Relaxed surfaces of MnSi (P213)

Miller indices refer to the conventional cell with roughly a = 4.6 Å. A slab's termination, or an adsorbate's site, needn't be the most stable one. Unless it was free, the lattice is the bulk crystal's, which may come from another functional.

A (100) slab (8 Mn and 8 Si atoms, net moment 12.8 μB), relaxed in RPBE:
16
Lattice="4.546 0 0 0 4.546 0 0 0 22.1334" pbc="T T F"
Mn 0.633 0.509 7.207
Si 1.598 2.791 7.254
Si 2.963 0.716 8.016
Mn 3.88 2.923 8.153
Mn 1.658 3.938 9.422
Si 0.696 1.596 9.539
Mn 2.904 1.652 10.421
Si 3.852 3.861 10.354
Mn 0.631 0.621 11.713
Si 1.579 2.959 11.78
Si 2.969 0.677 12.595
Mn 3.931 2.881 12.711
Mn 1.607 3.896 13.98
Si 0.69 1.557 14.118
Mn 2.906 1.765 14.927
Si 3.871 4.028 14.879

A (100) slab with C added as an adsorbate (1 C, 16 Mn and 16 Si atoms, net moment 25.4 μB), relaxed in RPBE with the first 16 atoms held:
33
Lattice="4.546 4.546 0 -4.546 4.546 0 0 0 22.1334" pbc="T T F"
Si 1.598 2.791 6.004
Mn -3.913 5.055 5.957
Mn 0.633 5.055 5.957
Si 1.598 7.337 6.004
Si -1.583 5.262 6.766
Si 2.963 5.262 6.766
Mn -0.666 2.923 6.903
Mn -0.666 7.469 6.903
Mn -2.888 3.938 8.172
Mn 1.658 3.938 8.172
Si 0.696 1.596 8.289
Si 0.696 6.142 8.289
Si -0.694 3.861 9.104
Si 3.852 3.861 9.104
Mn -1.642 1.652 9.171
Mn -1.642 6.198 9.171
Mn -3.918 5.147 10.427
Si -2.957 2.959 10.538
Si 1.571 2.956 10.53
Mn 0.609 5.175 10.48
Si 2.951 5.241 11.314
Si -1.611 5.218 11.37
Mn -0.639 7.407 11.431
Mn -0.566 2.913 11.559
Si 0.514 1.143 12.734
Mn -2.92 3.8 12.725
Mn 1.571 3.991 12.746
Si 0.593 6.168 13.002
Mn -1.6 1.726 13.712
C 0.363 2.719 13.694
Si -0.673 8.375 13.714
Si -0.843 4.146 13.774
Mn -1.931 6.346 13.774

A (100) slab with C added as an adsorbate (1 C, 16 Mn and 16 Si atoms, net moment 24.8 μB), relaxed in RPBE with the first 16 atoms held:
33
Lattice="4.546 4.546 0 -4.546 4.546 0 0 0 22.1334" pbc="T T F"
Si 1.598 2.791 6.004
Mn -3.913 5.055 5.957
Mn 0.633 5.055 5.957
Si 1.598 7.337 6.004
Si -1.583 5.262 6.766
Si 2.963 5.262 6.766
Mn -0.666 2.923 6.903
Mn -0.666 7.469 6.903
Mn -2.888 3.938 8.172
Mn 1.658 3.938 8.172
Si 0.696 1.596 8.289
Si 0.696 6.142 8.289
Si -0.694 3.861 9.104
Si 3.852 3.861 9.104
Mn -1.642 1.652 9.171
Mn -1.642 6.198 9.171
Mn 0.618 5.16 10.434
Si 1.585 2.953 10.53
Mn -3.903 5.149 10.472
Si 1.574 7.501 10.538
Si 2.932 5.192 11.288
Mn -0.62 2.829 11.418
Si -1.538 5.261 11.369
Mn -0.58 7.503 11.602
Mn -2.764 3.857 12.738
Mn 1.544 3.883 12.699
Si 0.739 1.493 12.815
Si 0.71 6.034 12.865
Si -0.621 3.902 13.621
Mn 2.995 5.91 13.688
Mn -1.624 6.352 13.747
C 2.975 3.824 13.803
Si 0.152 7.99 14.336

A (100) slab with O added as an adsorbate (16 Mn, 1 O and 16 Si atoms, net moment 26.6 μB), relaxed in RPBE with the first 16 atoms held:
33
Lattice="4.546 4.546 0 -4.546 4.546 0 0 0 22.1334" pbc="T T F"
Si 1.598 2.791 6.004
Mn -3.913 5.055 5.957
Mn 0.633 5.055 5.957
Si 1.598 7.337 6.004
Si -1.583 5.262 6.766
Si 2.963 5.262 6.766
Mn -0.666 2.923 6.903
Mn -0.666 7.469 6.903
Mn -2.888 3.938 8.172
Mn 1.658 3.938 8.172
Si 0.696 1.596 8.289
Si 0.696 6.142 8.289
Si -0.694 3.861 9.104
Si 3.852 3.861 9.104
Mn -1.642 1.652 9.171
Mn -1.642 6.198 9.171
Si 1.585 2.965 10.529
Mn -3.916 5.168 10.474
Mn 0.629 5.172 10.457
Si 1.582 7.507 10.525
Si 2.958 5.232 11.34
Si -1.565 5.24 11.372
Mn -0.61 2.87 11.452
Mn -0.615 7.44 11.481
Mn -2.924 3.915 12.709
Mn 1.624 3.905 12.705
Si 0.707 6.09 12.825
Si 0.722 1.574 12.869
Si -0.66 3.987 13.639
Mn -1.646 1.756 13.71
Si 3.875 4.013 13.717
Mn -1.643 6.241 13.823
O -0.815 7.478 14.988

A (100) slab (16 Mn and 16 Si atoms, net moment 25.8 μB), relaxed in RPBE with the first 16 atoms held:
32
Lattice="4.546 4.546 0 -4.546 4.546 0 0 0 22.1334" pbc="T T F"
Si 1.598 2.791 6.004
Mn -3.913 5.055 5.957
Mn 0.633 5.055 5.957
Si 1.598 7.337 6.004
Si -1.583 5.262 6.766
Si 2.963 5.262 6.766
Mn -0.666 2.923 6.903
Mn -0.666 7.469 6.903
Mn -2.888 3.938 8.172
Mn 1.658 3.938 8.172
Si 0.696 1.596 8.289
Si 0.696 6.142 8.289
Si -0.694 3.861 9.104
Si 3.852 3.861 9.104
Mn -1.642 1.652 9.171
Mn -1.642 6.198 9.171
Si 1.579 2.961 10.532
Mn -3.916 5.169 10.464
Mn 0.63 5.169 10.462
Si 1.58 7.507 10.532
Si -1.577 5.223 11.346
Si 2.967 5.224 11.345
Mn -0.617 2.883 11.459
Mn -0.616 7.431 11.456
Mn -2.944 3.902 12.731
Mn 1.604 3.902 12.729
Si 0.684 1.567 12.873
Si 0.683 6.108 12.865
Si -0.676 4.025 13.633
Si 3.868 4.034 13.629
Mn -1.65 1.769 13.679
Mn -1.645 6.317 13.684
